Relaxed surfaces of Sr4CaO5 (I4/m)

Miller indices refer to the conventional cell with roughly a = 8.1 Å, c = 5.1 Å. A slab's termination, or an adsorbate's site, needn't be the most stable one. Unless it was free, the lattice is the bulk crystal's, which may come from another functional.

A (001) slab (5 Ca, 25 O and 20 Sr atoms), relaxed in r2SCAN:
50
Lattice="8.0445 0 0 0 8.0445 0 0 0 25.6011" pbc="T T F"
Sr 3.185 1.608 7.706
Sr 6.436 3.185 7.706
Sr 1.608 4.859 7.706
Sr 4.859 6.436 7.706
O 5.713 0.769 7.78
O 0.769 2.331 7.78
O 4.022 4.022 7.842
O 7.275 5.713 7.78
O 2.331 7.275 7.78
Ca 0 0 7.859
O 3.246 1.68 10.22
O 6.365 3.246 10.22
Ca 4.022 4.022 10.203
O 1.68 4.798 10.22
O 4.798 6.365 10.22
O 0 0 10.257
Sr 5.634 0.812 10.259
Sr 0.812 2.41 10.259
Sr 7.233 5.634 10.259
Sr 2.41 7.233 10.259
Ca 0 0 12.801
O 5.706 0.767 12.801
Sr 3.212 1.633 12.801
O 0.767 2.339 12.801
Sr 6.411 3.212 12.801
O 4.022 4.022 12.801
Sr 1.633 4.833 12.801
O 7.277 5.706 12.801
Sr 4.833 6.411 12.801
O 2.339 7.277 12.801
O 0 0 15.344
Sr 5.634 0.812 15.343
Sr 0.812 2.41 15.343
Sr 7.233 5.634 15.343
Sr 2.41 7.233 15.343
O 3.246 1.68 15.382
O 6.365 3.246 15.382
Ca 4.022 4.022 15.398
O 1.68 4.798 15.382
O 4.798 6.365 15.382
Ca 0 0 17.742
O 5.713 0.769 17.821
O 0.769 2.331 17.821
O 4.022 4.022 17.759
O 7.275 5.713 17.821
O 2.331 7.275 17.821
Sr 3.185 1.608 17.895
Sr 6.436 3.185 17.895
Sr 1.608 4.859 17.895
Sr 4.859 6.436 17.895

A (310) slab (5 Ca, 25 O and 20 Sr atoms), relaxed in r2SCAN:
50
Lattice="5.1006 0 0 2.5503 12.7194 0 0 0 25.7559" pbc="T T F"
Sr 2.55 0.049 7.788
Sr 2.55 5.025 7.76
O 2.55 7.624 7.808
Sr 5.101 7.638 7.781
Sr 2.55 10.196 7.819
O 5.101 0.117 7.864
O 2.55 2.544 7.896
O 5.101 4.967 7.866
O 5.101 10.182 7.948
Ca 5.101 2.539 7.953
O 5.101 2.532 10.282
Sr 5.101 5.09 10.347
Sr 2.55 7.639 10.314
O 5.101 7.714 10.271
O 2.55 10.182 10.293
Ca 5.101 10.184 10.304
O 5.101 12.638 10.33
Sr 2.55 12.7 10.341
Sr 2.55 2.551 10.359
O 2.55 5.088 10.391
Sr 5.101 7.616 12.841
Sr 2.55 10.183 12.85
O 5.101 10.168 12.772
O 2.55 2.638 12.89
Sr 5.101 2.559 12.915
Ca 2.55 5.088 12.878
O 5.101 5.088 12.878
O 2.55 7.537 12.866
Sr 5.101 12.712 12.906
O 5.101 0.008 12.984
Sr 2.55 2.536 15.442
O 2.55 5.088 15.365
Sr 5.101 5.086 15.409
Sr 2.55 7.624 15.396
Sr 5.101 10.194 15.415
O 2.55 10.257 15.426
O 5.101 2.462 15.484
O 5.101 7.643 15.474
Ca 2.55 12.711 15.452
O 5.101 12.713 15.463
Ca 5.101 7.637 17.803
O 2.55 12.712 17.808
O 2.55 2.552 17.947
O 5.101 5.209 17.89
O 2.55 7.632 17.86
O 5.101 10.059 17.892
Sr 5.101 12.699 17.937
Sr 5.101 2.537 17.975
Sr 2.55 5.151 17.995
Sr 2.55 10.127 17.967
